Relaxed structures from a DFT study of interstitial He at the I2 stacking fault on (0001) in AlN (P63mc)

They can include metastable forms and reference structures, such as a clean host or a free molecule. Learned potentials proposed many of the starting structures, and made any amorphous part.

A guest at one site (Al120HeN120), relaxed in r2SCAN:
241
Lattice="9.3213 -5.3817 0 0 10.7633 0 -1.5536 -0.8969 24.9637" pbc="T T T"
N 4.662 -2.69 1.865
N 7.769 -2.691 1.865
N 0.001 0 1.865
N 3.108 0 1.865
N 6.215 0 1.864
N 1.555 2.691 1.865
N 4.662 2.691 1.864
N 7.769 2.691 1.864
N 0.001 5.382 1.865
N 3.108 5.382 1.865
N 6.215 5.382 1.864
N 1.555 8.073 1.865
Al 6.215 -3.588 2.459
Al 1.555 -0.897 2.459
Al 4.662 -0.897 2.459
Al 7.769 -0.897 2.459
Al 0.001 1.794 2.459
Al 3.108 1.794 2.459
Al 6.215 1.794 2.459
Al 1.555 4.485 2.459
Al 4.662 4.485 2.459
Al 7.769 4.485 2.459
Al 0.001 7.176 2.459
Al 3.108 7.176 2.459
N 6.215 -3.588 4.354
N 1.555 -0.897 4.355
N 4.662 -0.897 4.355
N 7.769 -0.897 4.354
N 0.001 1.794 4.355
N 3.108 1.794 4.355
N 6.215 1.794 4.355
N 1.555 4.485 4.355
N 4.662 4.485 4.355
N 7.769 4.485 4.354
N 0.001 7.176 4.354
N 3.108 7.176 4.355
Al 4.662 -2.691 4.949
Al 7.769 -2.691 4.949
Al 0.001 0 4.949
Al 3.108 0 4.95
Al 6.216 0 4.949
Al 1.555 2.691 4.95
Al 4.662 2.691 4.95
Al 7.769 2.691 4.949
Al 0.001 5.382 4.949
Al 3.108 5.382 4.949
Al 6.215 5.382 4.949
Al 1.554 8.073 4.949
N 4.662 -2.69 6.844
N 7.769 -2.691 6.844
N 0 -0.001 6.845
N 3.108 0 6.845
N 6.217 -0.001 6.845
N 1.554 2.691 6.845
N 4.662 2.691 6.845
N 7.769 2.69 6.844
N 0.002 5.382 6.844
N 3.108 5.383 6.845
N 6.215 5.382 6.844
N 1.554 8.073 6.844
Al 6.215 -3.588 7.44
Al 1.554 -0.897 7.439
Al 4.662 -0.897 7.439
Al 7.771 -0.898 7.438
Al 0.001 1.793 7.439
Al 3.108 1.794 7.441
Al 6.216 1.793 7.439
Al 1.555 4.486 7.439
Al 4.661 4.486 7.439
Al 7.767 4.484 7.438
Al 0.001 7.176 7.44
Al 3.108 7.178 7.438
N 6.215 -3.588 9.337
N 1.551 -0.896 9.334
N 4.665 -0.896 9.334
N 7.774 -0.9 9.335
N 0 1.791 9.334
N 3.108 1.794 9.336
N 6.217 1.791 9.334
N 1.557 4.488 9.334
N 4.66 4.488 9.334
N 7.763 4.482 9.334
N 0.001 7.176 9.337
N 3.108 7.182 9.334
Al 4.663 -2.688 9.933
Al 7.77 -2.693 9.933
Al -0.005 -0.003 9.923
Al 3.108 -0.003 9.93
Al 6.222 -0.003 9.923
Al 1.552 2.693 9.93
Al 4.664 2.692 9.93
Al 7.767 2.689 9.932
Al 0.004 5.382 9.933
Al 3.108 5.389 9.923
Al 6.213 5.382 9.933
Al 1.553 8.075 9.932
N 4.665 -2.688 11.842
N 7.77 -2.695 11.842
N -0.02 -0.012 11.834
N 3.108 -0.014 11.831
N 6.237 -0.012 11.834
N 1.543 2.698 11.831
N 4.674 2.698 11.831
N 7.768 2.687 11.842
N 0.005 5.383 11.842
N 3.108 5.407 11.834
N 6.211 5.383 11.842
N 1.552 8.076 11.842
Al 3.108 -1.794 12.449
Al 1.513 0.873 12.432
Al 4.703 0.873 12.433
Al 0 3.588 12.449
Al 3.108 3.636 12.433
Al 6.216 3.588 12.449
Al 7.76 -4.485 12.452
Al 6.221 -1.801 12.452
Al 7.778 0.896 12.452
Al 1.551 6.287 12.452
Al 4.666 6.287 12.452
Al -0.004 8.962 12.452
He 3.108 1.794 13.098
N 7.766 -4.485 14.36
N 3.108 -1.794 14.361
N 6.218 -1.796 14.36
N 1.542 0.89 14.371
N 4.674 0.89 14.372
N 7.772 0.896 14.36
N 0.001 3.588 14.361
N 3.108 3.602 14.372
N 6.215 3.588 14.361
N 1.554 6.282 14.36
N 4.662 6.282 14.36
N -0.001 8.968 14.36
Al 6.215 -3.588 14.969
Al 1.551 -0.898 14.971
Al 4.665 -0.898 14.971
Al 7.77 -0.897 14.968
Al -0.002 1.792 14.971
Al 3.108 1.794 15.019
Al 6.218 1.792 14.971
Al 1.555 4.488 14.971
Al 4.661 4.488 14.971
Al 7.768 4.484 14.968
Al 0.001 7.176 14.969
Al 3.108 7.177 14.968
N 6.215 -3.588 16.865
N 1.555 -0.898 16.868
N 4.662 -0.898 16.868
N 7.768 -0.896 16.865
N 0 1.795 16.868
N 3.108 1.794 16.891
N 6.217 1.795 16.868
N 1.553 4.486 16.868
N 4.663 4.486 16.868
N 7.77 4.485 16.865
N 0.001 7.176 16.865
N 3.108 7.175 16.865
Al 7.768 -4.485 17.461
Al 3.108 -1.795 17.462
Al 6.216 -1.794 17.461
Al 1.549 0.894 17.468
Al 4.668 0.894 17.468
Al 7.77 0.897 17.461
Al 0 3.589 17.461
Al 3.108 3.595 17.468
Al 6.216 3.589 17.462
Al 1.554 6.28 17.461
Al 4.662 6.28 17.461
Al 0.001 8.969 17.461
N 7.768 -4.485 19.357
N 3.108 -1.794 19.358
N 6.216 -1.794 19.357
N 1.553 0.896 19.361
N 4.663 0.896 19.361
N 7.77 0.897 19.357
N 0.001 3.588 19.358
N 3.108 3.59 19.361
N 6.216 3.588 19.358
N 1.555 6.279 19.357
N 4.662 6.279 19.357
N 0.001 8.969 19.357
Al 6.215 -3.588 19.952
Al 1.554 -0.898 19.953
Al 4.662 -0.898 19.953
Al 7.769 -0.897 19.952
Al 0 1.794 19.953
Al 3.108 1.794 19.952
Al 6.217 1.794 19.953
Al 1.554 4.486 19.953
Al 4.663 4.486 19.953
Al 7.769 4.485 19.952
Al 0.001 7.176 19.952
Al 3.108 7.176 19.952
N 6.215 -3.588 21.848
N 1.555 -0.897 21.848
N 4.662 -0.897 21.848
N 7.769 -0.897 21.848
N 0.001 1.794 21.848
N 3.108 1.794 21.848
N 6.216 1.794 21.848
N 1.554 4.485 21.848
N 4.662 4.485 21.848
N 7.769 4.485 21.848
N 0.001 7.176 21.848
N 3.108 7.176 21.848
Al 7.769 -4.485 22.443
Al 3.108 -1.794 22.443
Al 6.216 -1.794 22.443
Al 1.555 0.897 22.442
Al 4.662 0.897 22.442
Al 7.769 0.897 22.443
Al 0.001 3.588 22.443
Al 3.108 3.588 22.442
Al 6.216 3.588 22.443
Al 1.555 6.279 22.443
Al 4.662 6.279 22.443
Al 0.001 8.97 22.443
N 7.769 -4.485 24.338
N 3.108 -1.794 24.338
N 6.216 -1.794 24.338
N 1.555 0.897 24.338
N 4.662 0.897 24.338
N 7.769 0.897 24.338
N 0.001 3.588 24.338
N 3.108 3.588 24.338
N 6.215 3.588 24.338
N 1.555 6.279 24.338
N 4.662 6.279 24.338
N 0.001 8.97 24.338
Al 6.215 -3.588 24.933
Al 1.555 -0.897 24.933
Al 4.662 -0.897 24.933
Al 0.001 1.794 24.933
Al 3.108 1.794 24.932
Al 6.215 1.794 24.933
Al -1.552 4.485 24.933
Al 1.555 4.485 24.933
Al 4.662 4.485 24.933
Al 0.001 7.176 24.933
Al 3.108 7.176 24.933
Al -1.552 9.867 24.933

A guest at one site (Al120HeN120), relaxed in r2SCAN:
241
Lattice="9.3213 -5.3817 0 0 10.7633 0 -1.5536 -0.8969 24.9637" pbc="T T T"
N 4.661 -2.691 1.866
N 7.768 -2.691 1.866
N 0.001 0 1.866
N 3.108 0 1.866
N 6.215 0 1.866
N 1.554 2.691 1.866
N 4.661 2.691 1.866
N 7.768 2.691 1.866
N 0 5.382 1.866
N 3.108 5.382 1.866
N 6.215 5.382 1.866
N 1.554 8.073 1.866
Al 6.215 -3.588 2.461
Al 1.554 -0.897 2.461
Al 4.661 -0.897 2.461
Al 7.768 -0.897 2.461
Al 0.001 1.794 2.461
Al 3.108 1.794 2.461
Al 6.215 1.794 2.461
Al 1.554 4.485 2.461
Al 4.661 4.485 2.461
Al 7.768 4.485 2.461
Al 0 7.176 2.461
Al 3.108 7.176 2.461
N 6.215 -3.588 4.357
N 1.554 -0.897 4.357
N 4.661 -0.897 4.356
N 7.768 -0.897 4.357
N 0.001 1.794 4.357
N 3.108 1.794 4.356
N 6.215 1.794 4.357
N 1.554 4.485 4.357
N 4.661 4.485 4.357
N 7.768 4.485 4.357
N 0 7.176 4.357
N 3.108 7.176 4.357
Al 4.661 -2.691 4.951
Al 7.768 -2.691 4.951
Al 0 0 4.951
Al 3.108 0 4.951
Al 6.215 0 4.951
Al 1.554 2.691 4.951
Al 4.661 2.691 4.951
Al 7.768 2.691 4.951
Al 0.001 5.382 4.951
Al 3.108 5.382 4.951
Al 6.215 5.382 4.951
Al 1.554 8.072 4.951
N 4.661 -2.691 6.847
N 7.769 -2.691 6.847
N 0 0 6.847
N 3.108 0 6.846
N 6.215 0 6.847
N 1.554 2.691 6.847
N 4.661 2.691 6.847
N 7.768 2.691 6.847
N 0.001 5.382 6.847
N 3.108 5.382 6.847
N 6.215 5.382 6.847
N 1.554 8.072 6.847
Al 6.215 -3.588 7.442
Al 1.554 -0.897 7.442
Al 4.661 -0.897 7.442
Al 7.769 -0.897 7.442
Al 0.001 1.794 7.441
Al 3.108 1.794 7.442
Al 6.214 1.794 7.441
Al 1.554 4.485 7.442
Al 4.661 4.485 7.442
Al 7.768 4.485 7.442
Al 0 7.175 7.442
Al 3.108 7.176 7.441
N 6.216 -3.588 9.338
N 1.554 -0.897 9.337
N 4.661 -0.897 9.337
N 7.769 -0.898 9.338
N 0.002 1.793 9.337
N 3.108 1.794 9.337
N 6.214 1.793 9.337
N 1.554 4.485 9.338
N 4.661 4.485 9.338
N 7.768 4.484 9.338
N 0 7.175 9.338
N 3.108 7.177 9.337
Al 4.662 -2.691 9.932
Al 7.77 -2.692 9.932
Al 0.001 -0.001 9.932
Al 3.108 0 9.934
Al 6.215 -0.001 9.932
Al 1.555 2.691 9.932
Al 4.661 2.691 9.932
Al 7.766 2.69 9.932
Al 0.001 5.382 9.934
Al 3.108 5.384 9.932
Al 6.215 5.382 9.934
Al 1.554 8.073 9.932
N 4.664 -2.691 11.84
N 7.773 -2.694 11.84
N -0.001 -0.002 11.84
N 3.108 0 11.841
N 6.216 -0.002 11.84
N 1.556 2.693 11.84
N 4.66 2.693 11.84
N 7.764 2.688 11.84
N 0.001 5.382 11.843
N 3.108 5.387 11.84
N 6.215 5.382 11.843
N 1.552 8.073 11.84
Al 3.108 -1.796 12.448
Al 6.22 -1.797 12.442
Al 1.552 0.898 12.448
Al 4.663 0.898 12.448
Al 3.108 3.594 12.442
Al -0.005 8.966 12.442
Al 7.77 -4.487 12.45
Al 7.767 0.895 12.45
Al 0.003 3.588 12.45
Al 6.212 3.588 12.45
Al 1.553 6.281 12.45
Al 4.662 6.281 12.45
N 7.769 -4.488 14.359
N 3.108 -1.806 14.35
N 6.232 -1.804 14.351
N 1.544 0.903 14.35
N 4.671 0.903 14.35
N 7.768 0.893 14.359
N 0.004 3.589 14.359
N 3.108 3.607 14.351
N 6.211 3.589 14.359
N 1.551 6.281 14.359
N 4.664 6.281 14.359
N -0.017 8.959 14.351
Al 6.219 -3.593 14.968
Al 1.521 -0.916 14.95
Al 4.694 -0.916 14.95
Al 7.775 -0.898 14.968
Al 0 1.794 14.964
Al 3.108 1.832 14.95
Al 6.216 1.794 14.964
Al 1.552 4.491 14.968
Al 4.664 4.491 14.968
Al 7.762 4.483 14.968
Al -0.004 7.17 14.968
Al 3.108 7.175 14.964
He 3.108 0 15.729
N 6.217 -3.59 16.864
N 1.534 -0.909 16.872
N 4.681 -0.909 16.872
N 7.772 -0.898 16.864
N -0.003 1.796 16.863
N 3.108 1.817 16.872
N 6.218 1.796 16.863
N 1.554 4.488 16.864
N 4.662 4.488 16.864
N 7.765 4.483 16.864
N -0.002 7.173 16.864
N 3.108 7.171 16.863
Al 7.768 -4.487 17.46
Al 3.108 -1.805 17.469
Al 6.223 -1.799 17.467
Al 1.544 0.903 17.469
Al 4.671 0.903 17.469
Al 7.768 0.895 17.46
Al 0.002 3.589 17.46
Al 3.108 3.597 17.467
Al 6.213 3.589 17.46
Al 1.552 6.28 17.46
Al 4.663 6.28 17.46
Al -0.008 8.965 17.467
N 7.769 -4.486 19.357
N 3.108 -1.795 19.361
N 6.219 -1.796 19.362
N 1.553 0.898 19.361
N 4.662 0.898 19.361
N 7.768 0.896 19.357
N 0.002 3.588 19.357
N 3.108 3.592 19.362
N 6.213 3.588 19.357
N 1.553 6.28 19.357
N 4.662 6.28 19.357
N -0.004 8.967 19.362
Al 6.216 -3.589 19.954
Al 1.552 -0.898 19.953
Al 4.663 -0.898 19.953
Al 7.77 -0.897 19.954
Al -0.001 1.795 19.954
Al 3.108 1.796 19.953
Al 6.216 1.795 19.954
Al 1.553 4.486 19.954
Al 4.662 4.486 19.954
Al 7.767 4.484 19.954
Al -0.001 7.174 19.954
Al 3.108 7.174 19.954
N 6.215 -3.589 21.85
N 1.554 -0.897 21.848
N 4.661 -0.897 21.848
N 7.769 -0.897 21.85
N 0 1.794 21.85
N 3.108 1.794 21.849
N 6.215 1.794 21.85
N 1.554 4.485 21.85
N 4.662 4.485 21.85
N 7.768 4.485 21.85
N 0 7.175 21.85
N 3.108 7.175 21.85
Al 7.768 -4.485 22.445
Al 3.108 -1.794 22.443
Al 6.215 -1.794 22.444
Al 1.554 0.897 22.443
Al 4.661 0.897 22.443
Al 7.768 0.897 22.445
Al 0.001 3.588 22.445
Al 3.108 3.588 22.444
Al 6.215 3.588 22.445
Al 1.554 6.279 22.445
Al 4.661 6.279 22.445
Al 0 8.969 22.444
N 7.768 -4.485 24.34
N 3.108 -1.794 24.339
N 6.215 -1.794 24.339
N 1.554 0.897 24.339
N 4.661 0.897 24.339
N 7.768 0.897 24.34
N 0.001 3.588 24.34
N 3.108 3.588 24.339
N 6.215 3.588 24.34
N 1.554 6.279 24.34
N 4.661 6.279 24.34
N 0 8.969 24.339
Al 6.215 -3.588 24.935
Al 1.554 -0.897 24.934
Al 4.661 -0.897 24.934
Al 7.768 -0.897 24.935
Al 0.001 1.794 24.935
Al 3.108 1.794 24.934
Al 6.215 1.794 24.935
Al 1.554 4.485 24.935
Al 4.661 4.485 24.935
Al 7.768 4.485 24.935
Al 0 7.176 24.935
Al 3.108 7.176 24.935

A guest at one site (Al120HeN120), relaxed in r2SCAN:
241
Lattice="9.3213 -5.3817 0 0 10.7633 0 -1.5536 -0.8969 24.9637" pbc="T T T"
N 4.661 -2.69 1.863
N 7.769 -2.691 1.863
N 0.001 0 1.864
N 3.108 0 1.864
N 6.215 0 1.863
N 1.554 2.691 1.864
N 4.661 2.691 1.863
N 7.768 2.691 1.863
N 0.001 5.382 1.863
N 3.107 5.382 1.863
N 6.215 5.382 1.863
N 1.554 8.073 1.863
Al 6.215 -3.588 2.457
Al 1.554 -0.896 2.459
Al 4.661 -0.897 2.458
Al 7.768 -0.897 2.457
Al 0.001 1.794 2.459
Al 3.108 1.794 2.459
Al 6.215 1.794 2.457
Al 1.554 4.485 2.458
Al 4.661 4.485 2.457
Al 7.768 4.485 2.458
Al 0.001 7.176 2.457
Al 3.108 7.176 2.457
N 6.215 -3.588 4.351
N 1.554 -0.896 4.355
N 4.661 -0.897 4.354
N 7.769 -0.896 4.351
N 0.001 1.794 4.355
N 3.108 1.794 4.355
N 6.215 1.794 4.351
N 1.554 4.485 4.354
N 4.661 4.485 4.351
N 7.768 4.485 4.354
N 0 7.176 4.351
N 3.108 7.176 4.351
Al 4.661 -2.692 4.947
Al 7.767 -2.69 4.947
Al 6.216 0.001 4.947
Al 4.662 2.692 4.947
Al 7.768 2.69 4.947
Al 0 5.383 4.947
Al 3.109 5.383 4.947
Al 6.214 5.382 4.947
Al 1.554 8.072 4.947
Al 0 0 4.95
Al 3.108 0 4.95
Al 1.554 2.692 4.95
N 4.662 -2.693 6.842
N 7.765 -2.689 6.84
N -0.002 -0.001 6.847
N 3.11 -0.001 6.847
N 6.217 0.001 6.842
N 1.554 2.694 6.847
N 4.665 2.693 6.84
N 7.768 2.689 6.842
N -0.001 5.384 6.842
N 3.109 5.384 6.842
N 6.213 5.383 6.842
N 1.554 8.069 6.84
Al 6.215 -3.588 7.439
Al 1.554 -0.902 7.439
Al 4.667 -0.9 7.432
Al 7.769 -0.897 7.439
Al -0.004 1.797 7.439
Al 3.112 1.797 7.439
Al 6.214 1.794 7.439
Al 1.554 4.492 7.432
Al 4.66 4.485 7.439
Al 7.763 4.482 7.432
Al 0 7.177 7.439
Al 3.108 7.177 7.439
N 6.216 -3.591 9.337
N 1.554 -0.91 9.328
N 4.682 -0.909 9.33
N 7.772 -0.896 9.337
N -0.011 1.801 9.328
N 3.119 1.801 9.328
N 6.214 1.79 9.337
N 1.554 4.51 9.33
N 4.657 4.486 9.337
N 7.747 4.473 9.33
N -0.002 7.179 9.337
N 3.111 7.179 9.337
Al 4.666 -2.698 9.936
Al 7.768 -2.69 9.934
Al -0.039 -0.023 9.916
Al 3.148 -0.023 9.916
Al 6.224 0 9.936
Al 1.554 2.737 9.916
Al 4.662 2.692 9.934
Al 7.763 2.684 9.936
Al -0.003 5.39 9.936
Al 3.112 5.39 9.936
Al 6.206 5.381 9.936
Al 1.554 8.072 9.934
He 1.554 0.897 10.592
N 4.663 -2.693 11.844
N 7.768 -2.69 11.846
N 6.218 0 11.844
N 4.662 2.691 11.846
N 7.766 2.689 11.844
N 0 5.385 11.844
N 3.109 5.385 11.844
N 6.212 5.381 11.844
N 1.554 8.072 11.846
N -0.013 -0.007 11.857
N 3.121 -0.007 11.857
N 1.554 2.707 11.857
Al 7.765 -4.486 12.456
Al 3.111 -1.795 12.456
Al 6.215 -1.794 12.453
Al 1.554 0.897 12.507
Al 4.664 0.896 12.456
Al 7.768 0.897 12.454
Al 0 3.591 12.456
Al 3.108 3.591 12.456
Al 6.214 3.588 12.453
Al 1.554 6.28 12.453
Al 4.661 6.279 12.454
Al -0.002 8.968 12.456
N 7.767 -4.483 14.366
N 3.107 -1.796 14.366
N 6.213 -1.793 14.362
N 1.554 0.897 14.39
N 4.663 0.899 14.366
N 7.768 0.897 14.362
N -0.002 3.588 14.366
N 3.11 3.588 14.366
N 6.216 3.589 14.362
N 1.554 6.277 14.362
N 4.661 6.279 14.362
N 0.001 8.968 14.366
Al 6.213 -3.586 14.97
Al 1.554 -0.904 14.979
Al 4.66 -0.896 14.97
Al 7.767 -0.896 14.97
Al -0.006 1.798 14.979
Al 3.114 1.798 14.979
Al 6.216 1.795 14.97
Al 1.554 4.484 14.97
Al 4.663 4.486 14.97
Al 7.769 4.485 14.97
Al 0.001 7.174 14.97
Al 3.107 7.174 14.97
N 6.214 -3.587 16.866
N 1.554 -0.898 16.871
N 4.661 -0.896 16.866
N 7.768 -0.896 16.866
N -0.001 1.795 16.871
N 3.109 1.795 16.871
N 6.216 1.795 16.866
N 1.554 4.485 16.866
N 4.662 4.485 16.866
N 7.769 4.485 16.866
N 0.001 7.175 16.866
N 3.108 7.175 16.866
Al 7.767 -4.485 17.462
Al 3.109 -1.795 17.462
Al 6.214 -1.793 17.461
Al 1.554 0.897 17.462
Al 4.663 0.897 17.462
Al 7.768 0.897 17.46
Al 0 3.589 17.462
Al 3.108 3.589 17.462
Al 6.215 3.588 17.461
Al 1.554 6.278 17.461
Al 4.661 6.279 17.461
Al 0 8.969 17.462
N 7.768 -4.485 19.357
N 3.108 -1.794 19.357
N 6.215 -1.794 19.356
N 1.554 0.897 19.357
N 4.662 0.897 19.357
N 7.768 0.897 19.356
N 0.001 3.589 19.357
N 3.108 3.589 19.357
N 6.215 3.588 19.356
N 1.554 6.279 19.356
N 4.661 6.279 19.356
N 0 8.969 19.357
Al 6.215 -3.587 19.951
Al 1.554 -0.897 19.951
Al 4.662 -0.897 19.951
Al 7.768 -0.896 19.951
Al 0 1.794 19.951
Al 3.108 1.794 19.951
Al 6.215 1.794 19.951
Al 1.554 4.485 19.951
Al 4.662 4.485 19.951
Al 7.768 4.485 19.951
Al 0.001 7.176 19.951
Al 3.108 7.176 19.951
N 6.215 -3.587 21.847
N 1.554 -0.897 21.846
N 4.661 -0.897 21.847
N 7.768 -0.897 21.847
N 0.001 1.794 21.846
N 3.108 1.794 21.846
N 6.215 1.794 21.847
N 1.554 4.485 21.847
N 4.661 4.485 21.847
N 7.768 4.485 21.847
N 0.001 7.176 21.847
N 3.108 7.176 21.847
Al 7.768 -4.484 22.441
Al 3.108 -1.794 22.441
Al 6.215 -1.794 22.441
Al 1.554 0.897 22.441
Al 4.661 0.897 22.441
Al 7.768 0.897 22.441
Al 0.001 3.588 22.441
Al 3.108 3.588 22.441
Al 6.215 3.588 22.441
Al 1.554 6.279 22.441
Al 4.661 6.279 22.441
Al 0.001 8.97 22.441
N 7.769 -4.484 24.337
N 3.108 -1.793 24.336
N 6.215 -1.794 24.337
N 1.554 0.897 24.337
N 4.661 0.897 24.337
N 7.768 0.897 24.337
N 0.001 3.588 24.336
N 3.108 3.588 24.337
N 6.215 3.588 24.337
N 1.554 6.279 24.337
N 4.661 6.279 24.337
N 0.001 8.97 24.337
Al 6.215 -3.588 24.931
Al 1.554 -0.897 24.932
Al 4.661 -0.897 24.931
Al 7.769 -0.897 24.931
Al 0.001 1.794 24.932
Al 3.107 1.794 24.931
Al 6.215 1.794 24.931
Al 1.554 4.485 24.931
Al 4.661 4.485 24.931
Al 7.769 4.485 24.932
Al 0.001 7.176 24.931
Al 3.108 7.176 24.931

A guest at one site (Al120HeN120), relaxed in r2SCAN:
241
Lattice="9.3213 -5.3817 0 0 10.7633 0 -1.5536 -0.8969 24.9637" pbc="T T T"
N 4.661 -2.69 1.864
N 7.769 -2.69 1.864
N 0.001 0.001 1.865
N 3.108 0.001 1.864
N 6.215 0.001 1.864
N 1.554 2.692 1.864
N 4.661 2.692 1.864
N 7.768 2.692 1.864
N 0.001 5.382 1.864
N 3.108 5.382 1.864
N 6.215 5.382 1.864
N 1.554 8.073 1.864
Al 6.215 -3.587 2.458
Al 1.554 -0.896 2.459
Al 4.661 -0.896 2.458
Al 7.768 -0.896 2.458
Al 0.001 1.795 2.459
Al 3.108 1.795 2.458
Al 6.214 1.795 2.458
Al 1.554 4.486 2.458
Al 4.661 4.485 2.458
Al 7.768 4.485 2.459
Al 0.001 7.176 2.458
Al 3.108 7.176 2.458
N 6.214 -3.587 4.353
N 1.554 -0.896 4.354
N 4.662 -0.896 4.353
N 7.768 -0.896 4.353
N 0.001 1.795 4.354
N 3.108 1.795 4.353
N 6.214 1.794 4.353
N 1.554 4.486 4.353
N 4.661 4.485 4.353
N 7.768 4.485 4.354
N 0.001 7.176 4.353
N 3.108 7.176 4.353
Al 4.661 -2.69 4.948
Al 7.767 -2.689 4.947
Al 0.001 0.001 4.947
Al 3.109 0.001 4.947
Al 6.215 0.001 4.948
Al 1.555 2.692 4.947
Al 4.661 2.692 4.948
Al 7.768 2.69 4.947
Al 0.001 5.382 4.948
Al 3.108 5.382 4.948
Al 6.214 5.383 4.947
Al 1.554 8.072 4.947
N 4.661 -2.69 6.844
N 7.767 -2.688 6.842
N 0.001 0.001 6.843
N 3.11 0.002 6.842
N 6.215 0.001 6.844
N 1.556 2.693 6.842
N 4.661 2.692 6.844
N 7.768 2.689 6.842
N 0.001 5.383 6.844
N 3.108 5.382 6.844
N 6.213 5.383 6.842
N 1.555 8.071 6.842
Al 6.215 -3.587 7.438
Al 1.557 -0.898 7.432
Al 4.662 -0.897 7.439
Al 7.768 -0.895 7.439
Al 0.001 1.798 7.432
Al 3.108 1.795 7.438
Al 6.214 1.794 7.439
Al 1.554 4.487 7.439
Al 4.66 4.485 7.439
Al 7.765 4.484 7.432
Al 0.001 7.176 7.438
Al 3.109 7.176 7.439
N 6.216 -3.588 9.335
N 1.56 -0.9 9.324
N 4.663 -0.898 9.335
N 7.769 -0.893 9.335
N 0.001 1.802 9.324
N 3.106 1.794 9.336
N 6.212 1.794 9.335
N 1.554 4.488 9.335
N 4.659 4.484 9.335
N 7.762 4.482 9.324
N 0.001 7.178 9.336
N 3.11 7.175 9.335
Al 4.663 -2.691 9.932
Al 7.77 -2.687 9.927
Al 0.001 0.001 9.898
Al 3.109 -0.002 9.926
Al 6.215 0.001 9.932
Al 1.553 2.694 9.926
Al 4.66 2.691 9.932
Al 7.765 2.692 9.926
Al 0.001 5.384 9.932
Al 3.108 5.382 9.932
Al 6.213 5.38 9.926
Al 1.557 8.073 9.926
N 4.662 -2.691 11.842
N 7.766 -2.681 11.838
N 0.001 0.001 11.777
N 3.116 -0.001 11.838
N 6.215 0.001 11.841
N 1.556 2.7 11.838
N 4.66 2.691 11.842
N 7.762 2.685 11.838
N 0.001 5.384 11.842
N 3.108 5.383 11.841
N 6.206 5.38 11.838
N 1.56 8.067 11.838
Al 7.747 -4.472 12.432
Al 1.576 0.91 12.432
Al 0.001 8.946 12.432
Al 3.11 -1.794 12.45
Al 6.212 -1.79 12.453
Al 4.666 0.899 12.453
Al 7.767 0.893 12.453
Al 0.001 3.591 12.45
Al 3.111 3.592 12.453
Al 6.213 3.588 12.45
Al 1.555 6.275 12.453
Al 4.657 6.28 12.453
He 0.001 0.001 13.741
N 7.716 -4.453 14.383
N 3.114 -1.797 14.361
N 6.206 -1.785 14.361
N 1.607 0.928 14.383
N 4.673 0.901 14.361
N 7.765 0.886 14.361
N 0.001 3.596 14.361
N 3.116 3.597 14.361
N 6.208 3.585 14.361
N 1.557 6.268 14.361
N 4.65 6.283 14.361
N 0.001 8.91 14.383
Al 6.187 -3.571 14.979
Al 1.575 -0.908 14.985
Al 4.661 -0.889 14.97
Al 7.762 -0.9 14.97
Al 0.001 1.819 14.985
Al 3.135 1.811 14.979
Al 6.221 1.791 14.97
Al 1.56 4.482 14.97
Al 4.661 4.493 14.97
Al 7.747 4.473 14.985
Al 0.001 7.144 14.979
Al 3.101 7.173 14.97
N 6.205 -3.581 16.876
N 1.557 -0.898 16.874
N 4.66 -0.894 16.868
N 7.767 -0.899 16.868
N 0.001 1.798 16.874
N 3.117 1.8 16.876
N 6.218 1.795 16.868
N 1.556 4.483 16.868
N 4.663 4.488 16.868
N 7.766 4.484 16.874
N 0.001 7.165 16.876
N 3.105 7.176 16.868
Al 7.763 -4.481 17.46
Al 3.11 -1.795 17.467
Al 6.212 -1.791 17.466
Al 1.559 0.901 17.46
Al 4.665 0.899 17.466
Al 7.768 0.894 17.466
Al 0.001 3.592 17.467
Al 3.11 3.591 17.466
Al 6.212 3.587 17.467
Al 1.555 6.276 17.466
Al 4.658 6.28 17.466
Al 0.001 8.964 17.46
N 7.767 -4.483 19.357
N 3.109 -1.794 19.361
N 6.214 -1.792 19.361
N 1.555 0.898 19.357
N 4.663 0.897 19.361
N 7.767 0.897 19.361
N 0.001 3.59 19.361
N 3.108 3.59 19.361
N 6.214 3.588 19.361
N 1.555 6.278 19.361
N 4.66 6.279 19.361
N 0.001 8.969 19.357
Al 6.214 -3.587 19.953
Al 1.554 -0.896 19.951
Al 4.661 -0.896 19.956
Al 7.768 -0.896 19.956
Al 0.001 1.794 19.951
Al 3.108 1.795 19.953
Al 6.215 1.794 19.956
Al 1.555 4.485 19.956
Al 4.661 4.486 19.956
Al 7.769 4.486 19.951
Al 0.001 7.176 19.953
Al 3.107 7.176 19.956
N 6.215 -3.587 21.849
N 1.554 -0.896 21.847
N 0.001 1.794 21.847
N 3.108 1.795 21.849
N 7.768 4.486 21.847
N 0.001 7.176 21.849
N 4.661 -0.896 21.851
N 7.768 -0.896 21.851
N 6.215 1.795 21.851
N 1.554 4.485 21.85
N 4.661 4.486 21.851
N 3.108 7.176 21.851
Al 7.768 -4.484 22.442
Al 3.107 -1.793 22.443
Al 6.215 -1.793 22.444
Al 1.554 0.898 22.442
Al 4.661 0.898 22.444
Al 7.769 0.898 22.444
Al 0.001 3.588 22.443
Al 3.108 3.588 22.444
Al 6.215 3.589 22.444
Al 1.554 6.279 22.444
Al 4.661 6.28 22.444
Al 0.001 8.97 22.442
N 7.768 -4.484 24.338
N 3.107 -1.793 24.338
N 6.215 -1.793 24.339
N 1.554 0.898 24.338
N 4.661 0.898 24.339
N 7.768 0.898 24.339
N 0.001 3.588 24.339
N 3.108 3.588 24.339
N 6.215 3.589 24.339
N 1.554 6.279 24.339
N 4.661 6.28 24.339
N 0.001 8.97 24.338
Al 7.769 -6.278 24.933
Al 3.108 -3.587 24.932
Al 6.215 -3.587 24.933
Al 1.554 -0.896 24.933
Al 4.661 -0.896 24.933
Al 7.768 -0.896 24.933
Al 0.001 1.794 24.933
Al 3.107 1.795 24.933
Al 6.215 1.795 24.933
Al 1.554 4.485 24.933
Al 4.661 4.485 24.933
Al 0.001 7.177 24.933
